Relaxed surfaces of Li2CuVS4 (I-42m)

Miller indices refer to the conventional cell with roughly a = 5.3 Å, c = 10.9 Å. A slab's termination, or an adsorbate's site, needn't be the most stable one. Unless it was free, the lattice is the bulk crystal's, which may come from another functional.

A (101) slab (6 Cu, 12 Li, 24 S and 6 V atoms), relaxed in r2SCAN with the first 18 atoms held:
48
Lattice="6.6585 0 0 -2.4522 9.7128 0 0 0 28.8707" pbc="T T F"
Cu 4.555 0.911 12.05
Cu 0 5.767 12.05
S 3.542 2.855 12.765
S -1.013 7.712 12.765
Li 1.226 2.353 13.243
Li 3.329 7.209 13.243
S -0.085 4.298 13.826
S 2.018 9.155 13.826
V 4.555 3.794 14.435
V 0 8.651 14.435
S 1.439 0.755 15.044
S 3.542 5.611 15.044
Li 5.781 0.38 15.628
Li 1.226 5.236 15.628
S 4.564 2.413 16.106
S 0.008 7.269 16.106
Cu 2.452 1.822 16.82
Cu 4.555 6.678 16.82
S 5.648 2.081 7.929
S 1.241 6.951 7.924
Li 3.324 1.558 8.43
Li -0.938 6.38 8.606
S 1.968 3.412 9.002
S 4.2 8.198 9.055
Cu 5.686 0.474 9.509
V -0.005 2.955 9.612
V 2.147 7.722 9.622
S 1.095 9.615 10.191
S -1.06 4.734 10.293
Li 3.265 4.329 10.829
Li -1.175 9.168 10.89
S 0.043 1.513 11.311
S 2.088 6.373 11.329
S 1.465 3.76 17.534
S 3.508 8.644 17.558
Li 5.847 3.201 18.034
Li 1.145 8.141 18.015
S 2.369 0.383 18.6
S 4.539 5.221 18.664
V 2.442 4.694 19.242
Cu 3.491 7.175 19.343
V -2.099 9.613 19.266
S 1.388 6.513 19.821
S 5.96 1.634 19.87
Li 3.609 1.487 20.285
Li -0.863 6.195 20.501
S 2.501 3.485 20.925
S -2.026 8.276 20.944

A (101) slab (6 Cu, 12 Li, 24 S and 6 V atoms), relaxed in r2SCAN:
48
Lattice="5.2922 0 0 0 12.2203 0 0 0 28.8707" pbc="T T F"
S 0.959 4.329 7.895
S 3.911 10.441 7.959
Li 2.538 2.725 8.506
Li 5.282 8.439 8.476
S 1.527 0.502 9.025
S 3.993 6.574 8.994
V 5.207 4.92 9.598
V 2.727 11.032 9.633
Cu 0.073 11.085 9.553
S 1.427 9.358 10.249
S 3.964 3.227 10.283
Li 2.685 7.251 10.833
Li 0.091 1.436 10.857
S 1.215 5.463 11.291
S 3.999 11.621 11.333
Cu 2.638 3.829 12.039
Cu 0.039 9.836 12.122
S 3.908 8.168 12.716
S 1.29 2.127 12.82
Li 0.022 6.247 13.201
Li 2.719 0.252 13.283
S 4.012 4.286 13.845
S 1.455 10.479 13.777
V 2.663 8.77 14.396
V 0.017 2.684 14.475
S 1.366 7.168 15.026
S 4.101 0.976 15.094
Li 0.073 11.202 15.588
Li 2.668 5.208 15.669
S 3.936 9.328 16.05
S 1.262 3.287 16.155
Cu 2.685 1.619 16.749
Cu 5.284 7.625 16.831
S 1.353 12.054 17.538
S 3.861 5.991 17.58
Li 0.038 4.204 18.037
Li 2.737 10.018 18.014
S 4.073 2.097 18.621
S 1.318 8.228 18.588
V 0.081 0.422 19.237
Cu 2.72 0.369 19.318
V 2.561 6.534 19.273
S 4.173 10.952 19.846
S 1.347 4.881 19.876
Li 2.636 3.015 20.395
Li 5.185 8.729 20.364
S 1.265 1.013 20.912
S 3.605 7.126 20.976

A (101) slab (3 Cu, 6 Li, 12 S and 3 V atoms), relaxed in r2SCAN with the first 8 atoms held:
24
Lattice="5.2922 0 0 -2.6461 6.1101 0 0 0 28.1557" pbc="T T F"
S 1.264 2.116 12.05
Li 2.646 0.19 12.528
S -1.264 4.324 13.111
V 0 2.672 13.72
S 4.028 1.02 14.329
Li 2.646 5.154 14.913
S 1.264 3.229 15.391
Cu 2.646 1.526 16.106
S 1.081 4.414 7.295
Li 2.571 2.638 7.831
S 1.484 0.576 8.363
V -0.013 5.004 8.954
S -1.281 3.309 9.593
Li -0.023 1.311 10.046
S 1.282 5.549 10.671
Cu 2.63 3.839 11.311
S -1.415 5.954 16.899
Li 0.014 3.964 17.231
S 3.95 2.06 18.001
V -0.043 0.376 18.607
Cu 2.583 0.329 18.69
S 1.369 4.779 19.165
Li 2.522 2.825 19.807
S 1.137 0.921 20.319

A (100) slab (4 Cu, 8 Li, 16 S and 4 V atoms), relaxed in r2SCAN:
32
Lattice="5.2922 0 0 0 11.0148 0 0 0 25.027" pbc="T T F"
S 1.594 1.274 7.255
S 3.698 9.741 7.255
Li 5.289 2.456 8.439
Li 0.003 8.559 8.439
V 2.646 0 8.524
S 1.177 4.243 9.799
S 4.115 6.772 9.799
S 3.913 1.255 9.875
S 1.379 9.76 9.875
Cu 2.646 5.507 10.95
Cu 0 0 11.136
Li 2.538 2.672 11.103
V 0 5.507 11.093
Li 2.754 8.343 11.103
S 3.985 4.285 12.361
S 1.308 6.729 12.361
S 1.339 1.222 12.666
S 3.954 9.793 12.666
V 2.646 0 13.934
Li 5.184 2.835 13.924
Cu 2.646 5.507 13.891
Li 0.108 8.18 13.924
Cu 0 0 14.077
S 3.823 1.265 15.228
S 1.267 4.252 15.152
S 4.025 6.762 15.152
S 1.469 9.75 15.228
V 0 5.507 16.503
Li 2.643 3.051 16.588
Li 2.649 7.963 16.588
S 4.24 4.233 17.772
S 1.052 6.781 17.772

A (102) slab (6 Cu, 12 Li, 24 S and 6 V atoms), relaxed in r2SCAN:
48
Lattice="5.2922 0 0 0 15.2761 0 0 0 27.621" pbc="T T F"
S 3.519 9.534 7.332
Li 4.045 7.598 8.729
S 1.177 11.543 8.832
V 2.322 9.729 8.994
Li 2.644 13.322 9.002
S 1.239 0.157 9.131
S 1.194 7.853 9.101
Cu 2.704 0.31 10.826
S 4.147 2.056 10.802
S 3.702 9.731 10.765
V 0.063 0.249 10.9
Li 5.268 11.494 10.851
Cu 5.272 8.039 11.028
S 4.059 13.752 11.005
Li 5.169 4.263 11.117
S 3.812 6.186 11.086
S 1.346 0.306 12.696
Li 2.765 2.319 12.825
Li 2.553 9.899 12.8
S 1.418 4.268 12.885
V 2.616 6.121 12.865
S 1.297 7.82 12.858
Cu 2.678 13.627 12.939
S 1.201 11.903 12.957
Cu 0.032 4.396 14.682
S 3.847 6.12 14.664
S 4.064 13.754 14.736
Li 0.119 0.428 14.796
Li 5.199 8.123 14.821
S 3.944 10.203 14.763
V 5.262 11.901 14.756
S 3.992 2.441 14.925
S 1.166 11.836 16.535
Li 2.523 13.759 16.504
S 1.412 4.27 16.616
Cu 2.626 9.983 16.593
V 2.709 2.497 16.721
S 1.501 0.69 16.818
Cu 0.058 2.436 16.795
Li 2.622 6.528 16.77
S 1.056 8.291 16.856
S 3.885 2.589 18.49
S 3.84 10.169 18.52
Li 5.29 4.7 18.619
V 4.968 8.294 18.627
S 3.823 6.479 18.789
Li 1.399 10.424 18.892
S 0.873 8.489 20.289

A (213) slab (6 Cu, 12 Li, 24 S and 6 V atoms), relaxed in r2SCAN with the first 19 atoms held:
48
Lattice="6.6585 0 0 2.1032 11.6454 0 0 0 27.7349" pbc="T T F"
S 4.47 2.172 11.636
Li 5.781 0.158 11.9
S 1.439 3.869 12.209
V 2.452 1.962 12.398
S 4.564 5.816 12.498
Li 5.781 3.766 12.895
S 1.439 7.637 13.248
Cu 2.452 5.57 13.392
S 4.47 9.387 13.625
Li 5.781 7.374 13.89
S 8.097 11.084 14.198
V 2.452 9.177 14.387
S 2.461 1.386 14.487
Li 5.781 10.981 14.884
S 5.994 3.206 15.237
Cu 0.349 1.139 15.382
S 2.367 4.957 15.614
Li 3.678 2.943 15.879
S 5.994 6.654 16.188
S 5.806 9.573 7.221
S 2.227 10.925 7.723
Li 3.596 8.999 7.884
S 3.877 1.274 8.001
V 6.853 10.939 8.376
Li 1.784 0.528 8.797
S 3.686 4.916 9.093
Cu 4.124 2.797 9.549
S 6.624 6.576 9.734
Li 1.509 4.827 10.015
S 3.591 8.288 10.206
V 4.619 6.377 10.376
S 6.698 10.335 10.521
Li 7.889 8.312 10.809
S 1.461 0.432 11.247
Cu 4.607 9.997 11.373
V 7.037 4.766 16.406
S 2.613 8.606 16.52
Li 3.693 6.531 16.732
Cu 7.08 8.51 16.709
S 5.938 10.32 17.247
Cu 5.917 2.605 17.494
S 0.337 0.564 17.665
Li 3.69 10.22 17.861
S 3.841 2.141 18.228
V 4.905 0.226 18.404
S 7.062 4.273 18.495
Li 1.599 2.224 18.92
S 7.097 11.311 20.357
